Relaxed crystal structures

BeP2N4 (I-4), relaxed in HSE06:
{"group": "I-4", "cell": {"a": 4.079, "c": 7.615}, "sites": [["P", "2a", 0, 0, 0], ["P", "2c", 0, 0.5, 0.25], ["Be", "2b", 0, 0, 0.5], ["N", "8g", 0.2086, 0.262, 0.1195]]}

P3N5 (Imm2), relaxed in HSE06:
{"group": "Imm2", "cell": {"a": 2.762, "b": 14.264, "c": 4.422}, "sites": [["P", "2b", 0, 0.5, 0], ["P", "4d", 0, 0.3057, 0.1406], ["N", "2a", 0, 0, 0.3178], ["N", "4d", 0, 0.4074, 0.2271], ["N", "4d", 0, 0.2341, 0.449]]}

BPN2 (Pmn21), relaxed in HSE06:
{"group": "Pmn2_1", "cell": {"a": 2.646, "b": 4.371, "c": 6.315}, "sites": [["B", "2a", 0, 0.6979, 0.098], ["P", "2a", 0, 0.783, 0.4092], ["N", "2a", 0, 0.013, 0.9765], ["N", "2a", 0, 0.4705, 0.5539]]}

BPN2 (P21), relaxed in r2SCAN:
{"group": "P2_1", "cell": {"a": 4.108, "b": 4.499, "c": 4.18, "beta": 102.71}, "sites": [["B", "2a", 0.8213, 0.28, 0.9659], ["P", "2a", 0.512, 0.7726, 0.7192], ["N", "2a", 0.864, 0.6067, 0.892], ["N", "2a", 0.6192, 0.1201, 0.652]]}

AlPN2 (P21), relaxed in r2SCAN:
{"group": "P2_1", "cell": {"a": 4.779, "b": 4.885, "c": 4.624, "beta": 105.2}, "sites": [["Al", "2a", 0.8069, 0.28, 0.9895], ["P", "2a", 0.5238, 0.7712, 0.6932], ["N", "2a", 0.83, 0.6367, 0.8741], ["N", "2a", 0.5961, 0.102, 0.6332]]}

AlPN2 (Cc), relaxed in r2SCAN:
{"group": "Cc", "cell": {"a": 7.407, "b": 5.73, "c": 4.893, "beta": 89.56}, "sites": [["Al", "4a", 0.171, 0.1476, 0.28], ["P", "4a", 0.3427, 0.6401, 0.2659], ["N", "4a", 0.2344, 0.1397, 0.6413], ["N", "4a", 0.2695, 0.5982, 0.5906]]}

AlPN2 (Cc), relaxed in HSE06:
{"group": "Cc", "cell": {"a": 7.421, "b": 5.719, "c": 4.881, "beta": 89.57}, "sites": [["Al", "4a", 0.171, 0.1478, 0.28], ["P", "4a", 0.3426, 0.6398, 0.266], ["N", "4a", 0.2341, 0.1401, 0.6418], ["N", "4a", 0.27, 0.598, 0.5906]]}

GaPN2 (Cc), relaxed in HSE06:
{"group": "Cc", "cell": {"a": 7.452, "b": 5.779, "c": 4.937, "beta": 89.62}, "sites": [["Ga", "4a", 0.171, 0.1515, 0.28], ["P", "4a", 0.3506, 0.6392, 0.2646], ["N", "4a", 0.2456, 0.1427, 0.6443], ["N", "4a", 0.2841, 0.5939, 0.5855]]}

GaAlP2N4 (P1), relaxed in HSE06:
{"group": "P1", "cell": {"a": 4.701, "b": 4.7, "c": 4.908, "alpha": 89.63, "beta": 89.74, "gamma": 75.4}, "sites": [["Al", "1a", 0.0213, 0.3207, 0.28], ["Ga", "1a", 0.3064, 0.0085, 0.7818], ["P", "1a", 0.7014, 0.9841, 0.2656], ["P", "1a", 0.9744, 0.6999, 0.7672], ["N", "1a", 0.0866, 0.3784, 0.6389], ["N", "1a", 0.3716, 0.0965, 0.149], ["N", "1a", 0.6751, 0.8707, 0.5892], ["N", "1a", 0.8631, 0.6732, 0.0895]]}

AlPN2 (Pmn21), relaxed in r2SCAN:
{"group": "Pmn2_1", "cell": {"a": 2.877, "b": 4.943, "c": 7.252}, "sites": [["Al", "2a", 0, 0.7127, 0.088], ["P", "2a", 0, 0.7697, 0.4181], ["N", "2a", 0, 0.0597, 0.9845], ["N", "2a", 0, 0.4827, 0.5243]]}

AlPN2 (P-1), relaxed in r2SCAN:
{"group": "P-1", "cell": {"a": 5.665, "b": 5.285, "c": 4.703, "alpha": 123.23, "beta": 101.74, "gamma": 86.6}, "sites": [["Al", "2i", 0.3118, 0.3013, 0.8071], ["P", "2i", 0.181, 0.9899, 0.1885], ["N", "2i", 0.3602, 0.7196, 0.0493], ["N", "2i", 0.1128, 0.142, 0.9442]]}

GaPN2 (Pc), relaxed in HSE06:
{"group": "Pc", "cell": {"a": 4.504, "b": 5.452, "c": 4.876, "beta": 123.15}, "sites": [["Ga", "2a", 0.805, 0.1798, 0.182], ["P", "2a", 0.2099, 0.6644, 0.3708], ["N", "2a", 0.9128, 0.1439, 0.6163], ["N", "2a", 0.1318, 0.5958, 0.6609]]}

GaPN2 (P21), relaxed in HSE06:
{"group": "P2_1", "cell": {"a": 4.845, "b": 4.901, "c": 4.662, "beta": 105.87}, "sites": [["Ga", "2a", 0.7975, 0.28, 1.0136], ["P", "2a", 0.5285, 0.7709, 0.6881], ["N", "2a", 0.8251, 0.643, 0.8843], ["N", "2a", 0.591, 0.098, 0.6295]]}

GaPN2 (Cc), relaxed in HSE06:
{"group": "Cc", "cell": {"a": 4.952, "b": 7.72, "c": 5.235, "beta": 90.83}, "sites": [["Ga", "4a", 0.28, 0.8829, 0.179], ["P", "4a", 0.7981, 0.9082, 0.8309], ["N", "4a", 0.1188, 0.9327, 0.8564], ["N", "4a", 0.6565, 0.9548, 0.1123]]}
